Relaxed surfaces of Nb5S4 (I4/m)

Miller indices refer to the conventional cell with roughly a = 9.6 Å, c = 3.3 Å. A slab's termination, or an adsorbate's site, needn't be the most stable one. Unless it was free, the lattice is the bulk crystal's, which may come from another functional.

A (110) slab (10 Nb and 8 S atoms), relaxed in RPBE:
18
Lattice="3.3526 0 0 1.6763 6.8965 0 0 0 26.2888" pbc="T T F"
S 1.682 5.601 7.358
Nb 1.682 0.601 7.676
S 3.358 2.441 8.116
Nb 3.358 4.684 9.166
Nb 1.681 6.896 9.716
Nb 1.682 2.265 10.146
S 1.683 4.616 11.109
S 3.358 1.491 11.971
Nb 3.357 6.435 12.003
Nb 3.348 0.461 14.286
S 3.347 5.406 14.318
S 1.67 2.28 15.18
Nb 1.671 4.632 16.143
Nb 1.671 0.001 16.573
Nb 3.347 2.212 17.123
S 3.348 4.456 18.173
Nb 1.671 6.296 18.613
S 1.671 1.296 18.931

A (110) slab with H added as an adsorbate (1 H, 20 Nb and 16 S atoms), relaxed in RPBE with the first 24 atoms held:
37
Lattice="6.7052 0 0 1.6763 6.8965 0 0 0 26.2888" pbc="T T F"
S 1.682 5.601 6.108
S 5.034 5.601 6.108
Nb 1.682 0.601 6.426
Nb 5.034 0.601 6.426
S 3.358 2.441 6.866
S 6.71 2.441 6.866
Nb 3.358 4.684 7.916
Nb 6.71 4.684 7.916
Nb 1.681 6.896 8.466
Nb 5.034 6.896 8.466
Nb 1.682 2.265 8.896
Nb 5.034 2.265 8.896
S 1.683 4.616 9.859
S 5.035 4.616 9.859
S 3.358 1.491 10.721
S 6.711 1.491 10.721
Nb 3.357 6.435 10.753
Nb 6.709 6.435 10.753
Nb 3.348 0.461 13.036
Nb 6.701 0.461 13.036
S 3.347 5.406 13.068
S 6.7 5.406 13.068
S 1.67 2.28 13.93
S 5.022 2.28 13.93
Nb 1.672 4.631 14.881
Nb 5.024 4.635 14.883
Nb 1.671 0.011 15.34
Nb 6.703 6.882 15.355
Nb 6.685 2.273 15.845
Nb 3.355 2.237 15.875
S 3.344 4.484 16.852
S 6.697 4.558 16.871
Nb 4.933 6.357 17.395
Nb 1.769 6.34 17.528
S 5.034 1.281 17.672
S 1.657 1.401 17.656
H 1.827 5.467 19.129

A (110) slab with H added as an adsorbate (1 H, 20 Nb and 16 S atoms), relaxed in RPBE with the first 24 atoms held:
37
Lattice="6.7052 0 0 1.6763 6.8965 0 0 0 26.2888" pbc="T T F"
S 1.682 5.601 6.108
S 5.034 5.601 6.108
Nb 1.682 0.601 6.426
Nb 5.034 0.601 6.426
S 3.358 2.441 6.866
S 6.71 2.441 6.866
Nb 3.358 4.684 7.916
Nb 6.71 4.684 7.916
Nb 1.681 6.896 8.466
Nb 5.034 6.896 8.466
Nb 1.682 2.265 8.896
Nb 5.034 2.265 8.896
S 1.683 4.616 9.859
S 5.035 4.616 9.859
S 3.358 1.491 10.721
S 6.711 1.491 10.721
Nb 3.357 6.435 10.753
Nb 6.709 6.435 10.753
Nb 3.348 0.461 13.036
Nb 6.701 0.461 13.036
S 3.347 5.406 13.068
S 6.7 5.406 13.068
S 1.67 2.28 13.93
S 5.022 2.28 13.93
Nb 1.7 4.63 14.901
Nb 4.989 4.63 14.897
Nb 1.662 0.037 15.328
Nb 6.705 6.845 15.341
Nb 3.376 2.194 15.862
Nb 6.663 2.247 15.871
S 3.359 4.39 16.848
S 6.694 4.614 16.918
Nb 1.922 6.315 17.514
Nb 4.766 6.317 17.524
S 1.658 1.518 17.634
S 5.028 1.148 17.671
H 3.346 6.059 18.956

A (110) slab (20 Nb and 16 S atoms), relaxed in RPBE with the first 24 atoms held:
36
Lattice="6.7052 0 0 1.6763 6.8965 0 0 0 26.2888" pbc="T T F"
S 1.682 5.601 6.108
S 5.034 5.601 6.108
Nb 1.682 0.601 6.426
Nb 5.034 0.601 6.426
S 3.358 2.441 6.866
S 6.71 2.441 6.866
Nb 3.358 4.684 7.916
Nb 6.71 4.684 7.916
Nb 1.681 6.896 8.466
Nb 5.034 6.896 8.466
Nb 1.682 2.265 8.896
Nb 5.034 2.265 8.896
S 1.683 4.616 9.859
S 5.035 4.616 9.859
S 3.358 1.491 10.721
S 6.711 1.491 10.721
Nb 3.357 6.435 10.753
Nb 6.709 6.435 10.753
Nb 3.348 0.461 13.036
Nb 6.701 0.461 13.036
S 3.347 5.406 13.068
S 6.7 5.406 13.068
S 1.67 2.28 13.93
S 5.022 2.28 13.93
Nb 1.701 4.631 14.905
Nb 4.994 4.633 14.904
Nb 1.669 0.025 15.316
Nb 6.702 6.876 15.338
Nb 3.357 2.209 15.865
Nb 6.685 2.228 15.867
S 6.698 4.506 16.906
S 3.35 4.41 16.957
Nb 1.763 6.305 17.371
Nb 4.933 6.305 17.37
S 5.03 1.246 17.68
S 1.664 1.352 17.688
